Relaxed structures from a DFT study of SiH3(NiPr2) adsorbed on bare Ir(111)

They can include metastable forms and reference structures, such as a clean host or a free molecule. Learned potentials proposed many of the starting structures, and made any amorphous part.

A slab (C6H17Ir64NSi), relaxed in r2SCAN+rVV10 with the first 32 atoms held:
89
Lattice="10.8437 0 0 -5.4218 9.3909 0 0 0 28" pbc="T T F"
Ir 0 1.565 5
Ir 2.711 1.565 5
Ir 5.422 1.565 5
Ir 8.133 1.565 5
Ir -1.355 3.913 5
Ir 1.355 3.913 5
Ir 4.066 3.913 5
Ir 6.777 3.913 5
Ir -2.711 6.261 5
Ir 0 6.261 5
Ir 2.711 6.261 5
Ir 5.422 6.261 5
Ir -4.066 8.608 5
Ir -1.355 8.608 5
Ir 1.355 8.608 5
Ir 4.066 8.608 5
Ir 1.355 0.783 7.213
Ir 4.066 0.783 7.213
Ir 6.777 0.783 7.213
Ir 9.488 0.783 7.213
Ir 0 3.13 7.213
Ir 2.711 3.13 7.213
Ir 5.422 3.13 7.213
Ir 8.133 3.13 7.213
Ir -1.355 5.478 7.213
Ir 1.355 5.478 7.213
Ir 4.066 5.478 7.213
Ir 6.777 5.478 7.213
Ir -2.711 7.826 7.213
Ir 0 7.826 7.213
Ir 2.711 7.826 7.213
Ir 5.422 7.826 7.213
Ir -1.35 2.343 9.39
Ir 1.361 2.345 9.391
Ir 4.072 2.345 9.393
Ir 6.783 2.345 9.391
Ir -2.705 4.692 9.392
Ir 0.006 4.692 9.392
Ir 2.717 4.693 9.393
Ir 5.428 4.693 9.396
Ir -4.061 7.04 9.392
Ir -1.349 7.041 9.395
Ir 1.36 7.04 9.393
Ir 4.072 7.04 9.392
Ir -5.417 9.388 9.39
Ir -2.705 9.388 9.392
Ir 0.005 9.388 9.394
Ir 2.717 9.388 9.389
Ir 0.005 1.562 11.565
Ir 2.715 1.566 11.564
Ir 5.428 1.565 11.565
Ir 8.139 1.562 11.564
Ir -1.349 3.906 11.561
Ir 1.362 3.908 11.564
Ir 4.07 3.909 11.567
Ir 6.783 3.907 11.567
Ir -2.708 6.257 11.563
Ir 0.009 6.255 11.567
Ir 2.717 6.258 11.565
Ir 5.425 6.259 11.568
Ir -4.066 8.609 11.561
Ir -1.351 8.61 11.569
Ir 1.365 8.607 11.563
Ir 4.071 8.607 11.564
H -2.68 6.343 14.05
H -1.742 8.336 13.961
H -0.505 5.995 14.083
H 7.08 4.118 14.241
H 5.709 6.197 14.15
H -0.336 9.068 14.749
H 0.843 6.834 14.851
H 6.284 7.704 14.889
C -1.287 8.564 14.939
H -2.151 4.122 14.978
C -3.153 6.05 15.011
C 6.276 6.617 14.995
C 7.682 4.527 15.065
C -0.106 6.332 15.05
H -1.959 9.257 15.451
H 0.084 5.443 15.655
C -1.079 7.28 15.744
H 5.728 6.353 15.904
H 7.245 4.177 16.004
N -2.346 6.627 16.093
H -0.621 7.57 16.698
Si -2.983 6.848 17.68
H -3.764 8.104 17.875
H 6.961 5.718 18.019
H -1.833 6.886 18.615

A slab (C6H17Ir64NSi), relaxed in r2SCAN+rVV10 with the first 32 atoms held:
89
Lattice="10.8437 0 0 -5.4218 9.3909 0 0 0 28" pbc="T T F"
Ir 0 1.565 5
Ir 2.711 1.565 5
Ir 5.422 1.565 5
Ir 8.133 1.565 5
Ir -1.355 3.913 5
Ir 1.355 3.913 5
Ir 4.066 3.913 5
Ir 6.777 3.913 5
Ir -2.711 6.261 5
Ir 0 6.261 5
Ir 2.711 6.261 5
Ir 5.422 6.261 5
Ir -4.066 8.608 5
Ir -1.355 8.608 5
Ir 1.355 8.608 5
Ir 4.066 8.608 5
Ir 1.355 0.783 7.213
Ir 4.066 0.783 7.213
Ir 6.777 0.783 7.213
Ir 9.488 0.783 7.213
Ir 0 3.13 7.213
Ir 2.711 3.13 7.213
Ir 5.422 3.13 7.213
Ir 8.133 3.13 7.213
Ir -1.355 5.478 7.213
Ir 1.355 5.478 7.213
Ir 4.066 5.478 7.213
Ir 6.777 5.478 7.213
Ir -2.711 7.826 7.213
Ir 0 7.826 7.213
Ir 2.711 7.826 7.213
Ir 5.422 7.826 7.213
Ir -1.35 2.343 9.39
Ir 1.361 2.345 9.391
Ir 4.072 2.344 9.393
Ir 6.784 2.345 9.391
Ir -2.705 4.692 9.392
Ir 0.006 4.692 9.392
Ir 2.717 4.693 9.393
Ir 5.428 4.692 9.396
Ir -4.061 7.04 9.392
Ir -1.349 7.041 9.395
Ir 1.36 7.04 9.393
Ir 4.072 7.04 9.392
Ir -5.417 9.388 9.39
Ir -2.705 9.388 9.393
Ir 0.005 9.388 9.394
Ir 2.717 9.388 9.389
Ir 0.005 1.562 11.565
Ir 2.715 1.566 11.564
Ir 5.428 1.565 11.565
Ir 8.139 1.562 11.564
Ir -1.349 3.906 11.562
Ir 1.362 3.908 11.564
Ir 4.07 3.909 11.567
Ir 6.783 3.907 11.566
Ir -2.708 6.257 11.564
Ir 0.009 6.254 11.567
Ir 2.717 6.258 11.565
Ir 5.425 6.259 11.568
Ir -4.066 8.609 11.561
Ir -1.351 8.61 11.57
Ir 1.365 8.607 11.562
Ir 4.071 8.607 11.564
H -1.723 8.351 13.937
H -2.65 6.356 14.049
H -0.468 6.024 14.077
H 5.745 6.159 14.168
H 7.16 4.109 14.263
H -0.32 9.103 14.713
H 0.877 6.881 14.833
H 6.291 7.681 14.897
C -1.266 8.594 14.912
H -2.066 4.153 14.985
C -3.109 6.059 15.016
C -0.068 6.373 15.041
C 6.308 6.595 15.006
C 7.76 4.536 15.079
H -1.944 9.287 15.416
H 0.131 5.491 15.653
C -1.047 7.319 15.729
H 5.772 6.323 15.921
H 7.341 4.185 16.025
N -2.307 6.661 16.088
H -0.587 7.623 16.678
Si -2.943 6.889 17.674
H -3.753 8.129 17.856
H 7.029 5.743 18.034
H -1.789 6.966 18.603

A slab (C6H17Ir64NSi), relaxed in r2SCAN+rVV10 with the first 32 atoms held:
89
Lattice="10.8437 0 0 -5.4218 9.3909 0 0 0 28" pbc="T T F"
Ir 0 1.565 5
Ir 2.711 1.565 5
Ir 5.422 1.565 5
Ir 8.133 1.565 5
Ir -1.355 3.913 5
Ir 1.355 3.913 5
Ir 4.066 3.913 5
Ir 6.777 3.913 5
Ir -2.711 6.261 5
Ir 0 6.261 5
Ir 2.711 6.261 5
Ir 5.422 6.261 5
Ir -4.066 8.608 5
Ir -1.355 8.608 5
Ir 1.355 8.608 5
Ir 4.066 8.608 5
Ir 1.355 0.783 7.213
Ir 4.066 0.783 7.213
Ir 6.777 0.783 7.213
Ir 9.488 0.783 7.213
Ir 0 3.13 7.213
Ir 2.711 3.13 7.213
Ir 5.422 3.13 7.213
Ir 8.133 3.13 7.213
Ir -1.355 5.478 7.213
Ir 1.355 5.478 7.213
Ir 4.066 5.478 7.213
Ir 6.777 5.478 7.213
Ir -2.711 7.826 7.213
Ir 0 7.826 7.213
Ir 2.711 7.826 7.213
Ir 5.422 7.826 7.213
Ir 1.373 2.338 9.384
Ir 4.082 2.327 9.402
Ir 6.773 2.325 9.403
Ir 9.483 2.336 9.385
Ir -2.71 4.695 9.388
Ir 0.008 4.706 9.385
Ir 2.722 4.696 9.394
Ir 5.429 4.686 9.383
Ir -4.055 7.041 9.383
Ir 4.069 7.042 9.38
Ir -1.338 7.058 9.402
Ir 1.354 7.061 9.404
Ir -5.417 9.381 9.394
Ir -2.686 9.389 9.4
Ir 0.002 9.39 9.426
Ir 2.695 9.384 9.403
Ir 0 1.573 11.56
Ir 2.666 1.592 11.56
Ir 8.176 1.585 11.558
Ir -1.347 3.908 11.561
Ir 1.348 3.909 11.56
Ir 4.053 3.941 11.556
Ir 6.801 3.935 11.554
Ir -2.718 6.228 11.554
Ir 0.004 6.214 11.559
Ir 2.733 6.228 11.558
Ir 5.428 6.257 11.558
Ir -4.098 8.606 11.556
Ir 4.106 8.606 11.558
Ir 5.421 1.666 11.727
Ir 1.456 8.55 11.74
Ir -1.445 8.559 11.716
H 5.476 2.25 13.208
H -1.946 8.253 13.196
H 1.942 8.306 13.237
Si 0.012 9.379 13.322
H 3.666 1.253 14.621
H 1.145 6.939 14.797
N 5.312 0.046 14.996
H 2.67 9.094 15.048
C 4.161 0.829 15.507
H -2.627 8.539 15.544
H 5.309 2.638 15.812
H -0.328 6.846 15.766
C 0.699 7.215 15.757
C 0.735 8.725 15.975
C 2.158 9.275 15.996
H 7.576 0.961 16.173
C -2.284 9.334 16.209
C 4.622 1.998 16.368
H 2.273 0.538 16.504
H 1.261 6.704 16.541
H 3.764 2.599 16.675
H 2.74 8.793 16.785
H 0.287 8.929 16.952
H -1.87 8.876 17.11
H 5.128 1.653 17.273

A slab (C6H17Ir64NSi), relaxed in r2SCAN+rVV10 with the first 32 atoms held:
89
Lattice="10.8437 0 0 -5.4218 9.3909 0 0 0 28" pbc="T T F"
Ir 0 1.565 5
Ir 2.711 1.565 5
Ir 5.422 1.565 5
Ir 8.133 1.565 5
Ir -1.355 3.913 5
Ir 1.355 3.913 5
Ir 4.066 3.913 5
Ir 6.777 3.913 5
Ir -2.711 6.261 5
Ir 0 6.261 5
Ir 2.711 6.261 5
Ir 5.422 6.261 5
Ir -4.066 8.608 5
Ir -1.355 8.608 5
Ir 1.355 8.608 5
Ir 4.066 8.608 5
Ir 1.355 0.783 7.213
Ir 4.066 0.783 7.213
Ir 6.777 0.783 7.213
Ir 9.488 0.783 7.213
Ir 0 3.13 7.213
Ir 2.711 3.13 7.213
Ir 5.422 3.13 7.213
Ir 8.133 3.13 7.213
Ir -1.355 5.478 7.213
Ir 1.355 5.478 7.213
Ir 4.066 5.478 7.213
Ir 6.777 5.478 7.213
Ir -2.711 7.826 7.213
Ir 0 7.826 7.213
Ir 2.711 7.826 7.213
Ir 5.422 7.826 7.213
Ir 0.008 0.008 9.386
Ir 2.724 0 9.392
Ir 8.133 -0.001 9.391
Ir 4.072 2.344 9.382
Ir 6.791 2.344 9.39
Ir -1.339 2.353 9.398
Ir 1.355 2.363 9.403
Ir -2.689 4.691 9.398
Ir 0.004 4.694 9.422
Ir 2.699 4.689 9.401
Ir 5.429 4.684 9.391
Ir -4.047 7.032 9.385
Ir -1.341 7.026 9.395
Ir 1.363 7.027 9.392
Ir 4.065 7.033 9.386
Ir 0.01 9.382 9.39
Ir 0.013 1.517 11.558
Ir 2.732 1.536 11.558
Ir 8.135 1.52 11.583
Ir 5.419 1.566 11.56
Ir 4.102 3.91 11.557
Ir 6.74 3.924 11.581
Ir -2.752 6.285 11.56
Ir 2.76 6.273 11.558
Ir 5.426 6.266 11.559
Ir -4.069 8.603 11.558
Ir -1.382 8.632 11.581
Ir 1.396 8.627 11.585
Ir 4.078 8.602 11.559
Ir -1.389 3.884 11.672
Ir 1.444 3.866 11.746
Ir 0.012 6.306 11.65
H 8.15 3.127 12.644
H 0.012 7.807 12.647
H 1.882 3.564 13.246
Si -0.065 4.728 13.333
H -2.713 4.866 14.705
H 1.866 5.766 14.66
H 9.336 2.565 14.903
N 0.047 4.84 15.005
C 1.245 5.529 15.536
H 0.348 7.496 15.499
C -2.317 5.119 15.693
H -2.182 6.201 15.734
C -1.164 2.879 15.893
H 2.341 3.701 15.909
C -0.998 4.394 15.946
H -0.217 2.376 16.096
C 0.881 6.852 16.2
C 2.06 4.612 16.439
H 7.78 4.829 16.435
H 1.786 7.369 16.524
H 8.94 2.547 16.625
H 2.971 5.119 16.761
H -0.643 4.667 16.944
H 0.251 6.698 17.079
H 1.5 4.332 17.335

A slab (C6H17Ir64NSi), relaxed in r2SCAN+rVV10 with the first 32 atoms held:
89
Lattice="10.8437 0 0 -5.4218 9.3909 0 0 0 28" pbc="T T F"
Ir 0 1.565 5
Ir 2.711 1.565 5
Ir 5.422 1.565 5
Ir 8.133 1.565 5
Ir -1.355 3.913 5
Ir 1.355 3.913 5
Ir 4.066 3.913 5
Ir 6.777 3.913 5
Ir -2.711 6.261 5
Ir 0 6.261 5
Ir 2.711 6.261 5
Ir 5.422 6.261 5
Ir -4.066 8.608 5
Ir -1.355 8.608 5
Ir 1.355 8.608 5
Ir 4.066 8.608 5
Ir 1.355 0.783 7.213
Ir 4.066 0.783 7.213
Ir 6.777 0.783 7.213
Ir 9.488 0.783 7.213
Ir 0 3.13 7.213
Ir 2.711 3.13 7.213
Ir 5.422 3.13 7.213
Ir 8.133 3.13 7.213
Ir -1.355 5.478 7.213
Ir 1.355 5.478 7.213
Ir 4.066 5.478 7.213
Ir 6.777 5.478 7.213
Ir -2.711 7.826 7.213
Ir 0 7.826 7.213
Ir 2.711 7.826 7.213
Ir 5.422 7.826 7.213
Ir 0.007 0.008 9.386
Ir 2.722 -0.001 9.393
Ir 4.069 2.343 9.382
Ir 6.788 2.342 9.383
Ir -1.338 2.361 9.405
Ir 1.352 2.362 9.404
Ir -2.686 4.689 9.404
Ir 0.002 4.698 9.421
Ir 2.696 4.684 9.406
Ir 5.426 4.684 9.391
Ir -4.05 7.031 9.385
Ir -1.348 7.027 9.389
Ir 1.358 7.024 9.393
Ir 4.062 7.029 9.385
Ir 0.007 9.379 9.391
Ir 2.71 9.387 9.389
Ir 0.001 1.514 11.559
Ir 2.732 1.529 11.56
Ir 8.122 1.53 11.554
Ir 5.428 1.57 11.559
Ir 4.101 3.906 11.557
Ir 6.749 3.904 11.556
Ir -2.758 6.276 11.56
Ir 0 6.304 11.633
Ir 2.757 6.268 11.558
Ir 5.421 6.262 11.56
Ir -4.074 8.6 11.559
Ir -1.387 8.629 11.583
Ir 1.394 8.623 11.585
Ir 4.073 8.598 11.56
Ir -1.438 3.859 11.744
Ir 1.446 3.853 11.753
H 0.007 7.83 12.633
H -1.877 3.516 13.235
H 1.844 3.519 13.259
Si 0.016 4.764 13.326
H -1.962 5.704 14.573
H 2.691 5.003 14.758
N -0.1 4.893 14.996
H 1.558 2.656 15.184
H -0.54 7.555 15.331
C -1.342 5.551 15.469
H 2.059 6.406 15.623
C 2.241 5.332 15.699
H 8.495 3.692 15.932
C 0.944 4.581 15.99
C 1.164 3.076 16.113
C -1.06 6.928 16.058
H 0.227 2.566 16.34
H -1.999 7.419 16.323
C -2.126 4.647 16.411
H 2.97 5.155 16.493
H 7.776 5.122 16.688
H 1.883 2.86 16.906
H 0.559 4.941 16.948
H -0.451 6.864 16.962
H -1.569 4.45 17.331

A slab (C6H17Ir64NSi), relaxed in rev-vdW-DF2 with the first 32 atoms held:
89
Lattice="10.9141 0 0 -5.4571 9.4519 0 0 0 28.182" pbc="T T F"
Ir 0 1.575 5.033
Ir 2.729 1.575 5.033
Ir 5.457 1.575 5.033
Ir 8.186 1.575 5.033
Ir -1.364 3.938 5.033
Ir 1.364 3.938 5.033
Ir 4.092 3.938 5.033
Ir 6.821 3.938 5.033
Ir -2.729 6.302 5.033
Ir 0 6.302 5.033
Ir 2.729 6.302 5.033
Ir 5.457 6.302 5.033
Ir -4.092 8.664 5.033
Ir -1.364 8.664 5.033
Ir 1.364 8.664 5.033
Ir 4.092 8.664 5.033
Ir 1.364 0.788 7.26
Ir 4.092 0.788 7.26
Ir 6.821 0.788 7.26
Ir 9.55 0.788 7.26
Ir 0 3.15 7.26
Ir 2.729 3.15 7.26
Ir 5.457 3.15 7.26
Ir 8.186 3.15 7.26
Ir -1.364 5.514 7.26
Ir 1.364 5.514 7.26
Ir 4.092 5.514 7.26
Ir 6.821 5.514 7.26
Ir -2.729 7.877 7.26
Ir 0 7.877 7.26
Ir 2.729 7.877 7.26
Ir 5.457 7.877 7.26
Ir -1.36 2.359 9.452
Ir 1.369 2.36 9.453
Ir 4.098 2.36 9.454
Ir 6.827 2.36 9.453
Ir -2.724 4.723 9.453
Ir 0.005 4.723 9.453
Ir 2.734 4.723 9.454
Ir 5.463 4.724 9.456
Ir -4.088 7.086 9.453
Ir -1.359 7.087 9.454
Ir 1.369 7.086 9.454
Ir 4.098 7.086 9.453
Ir -5.453 9.449 9.452
Ir -2.723 9.45 9.453
Ir 0.005 9.449 9.454
Ir 2.734 9.449 9.451
Ir 0.004 1.573 11.641
Ir 2.732 1.575 11.64
Ir 5.461 1.574 11.641
Ir 8.19 1.572 11.64
Ir -1.359 3.933 11.637
Ir 1.369 3.935 11.64
Ir 4.095 3.935 11.642
Ir 6.826 3.934 11.643
Ir -2.725 6.299 11.638
Ir 0.006 6.297 11.641
Ir 2.732 6.299 11.641
Ir 5.459 6.3 11.643
Ir -4.091 8.665 11.638
Ir -1.361 8.665 11.642
Ir 1.37 8.663 11.64
Ir 4.096 8.663 11.64
H -2.695 6.331 14.25
H -1.751 8.34 14.217
H 7.09 4.129 14.342
H -0.503 5.999 14.273
H 5.758 6.273 14.3
H 0.841 6.802 15.111
H 6.362 7.736 15.125
H -0.357 9.051 15.061
H -2.235 4.064 15.152
C 7.67 4.497 15.211
C -3.192 6.027 15.2
C 6.32 6.638 15.182
C -1.316 8.533 15.217
C -0.122 6.293 15.269
H 0.053 5.374 15.848
H -2 9.209 15.752
C -1.107 7.222 15.988
H 7.181 4.125 16.125
H 5.741 6.349 16.075
N -2.377 6.55 16.309
H -0.652 7.485 16.96
Si -2.977 6.661 17.935
H 6.957 5.565 18.176
H -3.657 7.959 18.253
H -1.808 6.528 18.852

A slab (C6H17Ir64NSi), relaxed in vdW-DF2 with the first 32 atoms held:
89
Lattice="11.2731 0 0 -5.6365 9.7628 0 0 0 29.1088" pbc="T T F"
Ir 0 1.627 5.198
Ir 2.818 1.627 5.198
Ir 5.637 1.627 5.198
Ir 8.455 1.627 5.198
Ir -1.409 4.068 5.198
Ir 1.409 4.068 5.198
Ir 4.227 4.068 5.198
Ir 7.045 4.068 5.198
Ir -2.818 6.509 5.198
Ir 0 6.509 5.198
Ir 2.818 6.509 5.198
Ir 5.637 6.509 5.198
Ir -4.227 8.949 5.198
Ir -1.409 8.949 5.198
Ir 1.409 8.949 5.198
Ir 4.227 8.949 5.198
Ir 1.409 0.814 7.499
Ir 4.227 0.814 7.499
Ir 7.045 0.814 7.499
Ir 9.864 0.814 7.499
Ir 0 3.254 7.499
Ir 2.818 3.254 7.499
Ir 5.637 3.254 7.499
Ir 8.455 3.254 7.499
Ir -1.409 5.695 7.499
Ir 1.409 5.695 7.499
Ir 4.227 5.695 7.499
Ir 7.045 5.695 7.499
Ir -2.818 8.136 7.499
Ir 0 8.136 7.499
Ir 2.818 8.136 7.499
Ir 5.637 8.136 7.499
Ir 0.001 -0.001 9.759
Ir 2.82 -0.001 9.759
Ir 5.639 -0.001 9.76
Ir 8.456 -0.001 9.759
Ir -1.408 2.439 9.76
Ir 1.411 2.44 9.76
Ir 4.229 2.44 9.761
Ir 7.047 2.439 9.76
Ir -2.817 4.88 9.758
Ir 0.002 4.88 9.759
Ir 2.82 4.88 9.761
Ir 5.638 4.88 9.762
Ir -4.226 7.321 9.759
Ir -1.407 7.322 9.759
Ir 1.411 7.322 9.76
Ir 4.229 7.321 9.759
Ir 0.002 1.626 12.024
Ir 2.82 1.626 12.023
Ir 5.638 1.626 12.024
Ir 8.457 1.625 12.024
Ir -1.407 4.064 12.021
Ir 1.412 4.066 12.023
Ir 4.229 4.066 12.024
Ir 7.048 4.065 12.024
Ir -2.817 6.507 12.017
Ir 0.003 6.506 12.021
Ir 2.82 6.507 12.024
Ir 5.637 6.508 12.023
Ir -4.227 8.949 12.021
Ir -1.408 8.949 12.022
Ir 1.411 8.948 12.023
Ir 4.229 8.948 12.023
H -1.879 8.569 14.95
H 7.25 4.354 15.033
H -0.587 6.192 14.954
H -2.809 6.509 14.971
H 5.995 6.578 15.017
H 8.817 4.215 15.85
H 0.751 7.005 15.765
H -4.603 7.996 15.837
H -0.474 9.257 15.765
C 7.831 4.684 15.901
C -3.315 6.226 15.902
C -0.197 6.486 15.932
C 6.57 6.909 15.889
C -1.424 8.74 15.93
H -0.002 5.578 16.508
H -2.083 9.398 16.501
C -1.186 7.408 16.684
H 7.325 4.329 16.802
H 5.992 6.654 16.781
N -2.459 6.708 17.026
H -0.718 7.661 17.642
Si -2.976 6.721 18.695
H 7.233 5.714 18.884
H -3.504 8.04 19.139
H -1.808 6.407 19.549

A slab (C6H17Ir64NSi), relaxed in rev-vdW-DF2 with the first 32 atoms held:
89
Lattice="10.9141 0 0 -5.4571 9.4519 0 0 0 28.182" pbc="T T F"
Ir 0 1.575 5.033
Ir 2.729 1.575 5.033
Ir 5.457 1.575 5.033
Ir 8.186 1.575 5.033
Ir -1.364 3.938 5.033
Ir 1.364 3.938 5.033
Ir 4.092 3.938 5.033
Ir 6.821 3.938 5.033
Ir -2.729 6.302 5.033
Ir 0 6.302 5.033
Ir 2.729 6.302 5.033
Ir 5.457 6.302 5.033
Ir -4.092 8.664 5.033
Ir -1.364 8.664 5.033
Ir 1.364 8.664 5.033
Ir 4.092 8.664 5.033
Ir 1.364 0.788 7.26
Ir 4.092 0.788 7.26
Ir 6.821 0.788 7.26
Ir 9.55 0.788 7.26
Ir 0 3.15 7.26
Ir 2.729 3.15 7.26
Ir 5.457 3.15 7.26
Ir 8.186 3.15 7.26
Ir -1.364 5.514 7.26
Ir 1.364 5.514 7.26
Ir 4.092 5.514 7.26
Ir 6.821 5.514 7.26
Ir -2.729 7.877 7.26
Ir 0 7.877 7.26
Ir 2.729 7.877 7.26
Ir 5.457 7.877 7.26
Ir 0.007 0.008 9.447
Ir 4.098 2.36 9.444
Ir -4.076 7.079 9.445
Ir 4.092 7.08 9.446
Ir 2.74 0.001 9.452
Ir 8.186 0 9.452
Ir -1.348 2.37 9.461
Ir 1.363 2.379 9.465
Ir 6.833 2.36 9.452
Ir -2.708 4.721 9.46
Ir 0.003 4.724 9.482
Ir 2.716 4.719 9.463
Ir 5.463 4.716 9.451
Ir -1.351 7.073 9.457
Ir 1.371 7.073 9.454
Ir 0.009 9.444 9.452
Ir 0.013 1.527 11.635
Ir 2.749 1.546 11.635
Ir 5.455 1.576 11.637
Ir 4.129 3.936 11.634
Ir -2.771 6.327 11.636
Ir 2.777 6.314 11.635
Ir 5.461 6.308 11.635
Ir -4.096 8.659 11.634
Ir 4.104 8.658 11.635
Ir 8.187 1.53 11.658
Ir -1.401 3.91 11.746
Ir 6.783 3.951 11.656
Ir 0.01 6.35 11.717
Ir -1.393 8.688 11.656
Ir 1.405 8.684 11.66
Ir 1.454 3.891 11.815
H 8.205 3.15 12.732
H 0.009 7.858 12.731
H 1.922 3.548 13.312
Si -0.061 4.762 13.415
H 1.887 5.834 14.699
H -2.706 4.93 14.85
H -1.492 2.608 15.029
N 0.074 4.895 15.096
C 1.283 5.598 15.597
H 0.368 7.57 15.567
C -2.283 5.181 15.836
H -2.146 6.272 15.877
C -1.126 2.93 16.017
H 2.404 3.767 15.953
C -0.956 4.451 16.061
H -0.17 2.422 16.207
C 0.929 6.929 16.262
C 2.131 4.688 16.488
H 7.894 4.89 16.6
H 1.848 7.459 16.556
H 9.057 2.601 16.771
H 3.057 5.204 16.781
H -0.578 4.726 17.06
H 0.323 6.781 17.169
H 1.596 4.411 17.41

A slab (C6H17Ir64NSi), relaxed in vdW-DF2 with the first 32 atoms held:
89
Lattice="11.2731 0 0 -5.6365 9.7628 0 0 0 29.1088" pbc="T T F"
Ir 0 1.627 5.198
Ir 2.818 1.627 5.198
Ir 5.637 1.627 5.198
Ir 8.455 1.627 5.198
Ir -1.409 4.068 5.198
Ir 1.409 4.068 5.198
Ir 4.227 4.068 5.198
Ir 7.045 4.068 5.198
Ir -2.818 6.509 5.198
Ir 0 6.509 5.198
Ir 2.818 6.509 5.198
Ir 5.637 6.509 5.198
Ir -4.227 8.949 5.198
Ir -1.409 8.949 5.198
Ir 1.409 8.949 5.198
Ir 4.227 8.949 5.198
Ir 1.409 0.814 7.499
Ir 4.227 0.814 7.499
Ir 7.045 0.814 7.499
Ir 9.864 0.814 7.499
Ir 0 3.254 7.499
Ir 2.818 3.254 7.499
Ir 5.637 3.254 7.499
Ir 8.455 3.254 7.499
Ir -1.409 5.695 7.499
Ir 1.409 5.695 7.499
Ir 4.227 5.695 7.499
Ir 7.045 5.695 7.499
Ir -2.818 8.136 7.499
Ir 0 8.136 7.499
Ir 2.818 8.136 7.499
Ir 5.637 8.136 7.499
Ir 0.005 0.011 9.749
Ir 4.228 2.44 9.747
Ir -4.21 7.31 9.745
Ir 4.22 7.311 9.748
Ir 2.832 0 9.758
Ir 8.454 0.002 9.76
Ir 7.059 2.436 9.754
Ir -1.392 2.45 9.773
Ir 1.403 2.468 9.775
Ir -2.788 4.873 9.767
Ir 0.001 4.879 9.798
Ir 2.793 4.873 9.772
Ir 5.64 4.871 9.756
Ir -1.393 7.301 9.765
Ir 1.412 7.304 9.763
Ir 0.008 9.753 9.759
Ir 0.033 1.561 12.006
Ir 2.84 1.596 12.011
Ir 5.637 1.637 12.017
Ir 4.261 4.069 12.011
Ir 6.996 4.09 12.003
Ir -2.874 6.526 12.013
Ir 2.871 6.521 12.011
Ir 5.636 6.518 12.012
Ir -4.231 8.937 12.01
Ir 4.242 8.936 12.014
Ir -1.453 8.978 12.037
Ir 1.463 8.981 12.046
Ir 8.444 1.58 12.059
Ir 0.005 6.549 12.118
Ir -1.484 4.033 12.204
Ir 1.516 4.012 12.291
H 0.042 8.122 13.074
H 9.069 2.885 13.29
H 1.997 3.666 13.785
Si -0.087 4.946 13.844
H 1.854 6.035 15.217
H -2.811 4.974 15.301
N 0.017 5.09 15.542
H -1.485 2.692 15.592
H 0.312 7.779 16.039
C 1.23 5.802 16.086
C -2.395 5.282 16.264
H -2.309 6.371 16.264
C -1.121 3.08 16.546
H 2.348 3.974 16.491
C -1.023 4.621 16.52
H -0.145 2.632 16.745
C 0.854 7.146 16.745
C 2.063 4.891 17.011
H 8.169 4.988 17.043
H 1.76 7.675 17.053
H 9.457 2.758 17.327
H 2.975 5.41 17.316
H -0.678 4.949 17.503
H 0.232 7.003 17.632
H 1.514 4.62 17.917
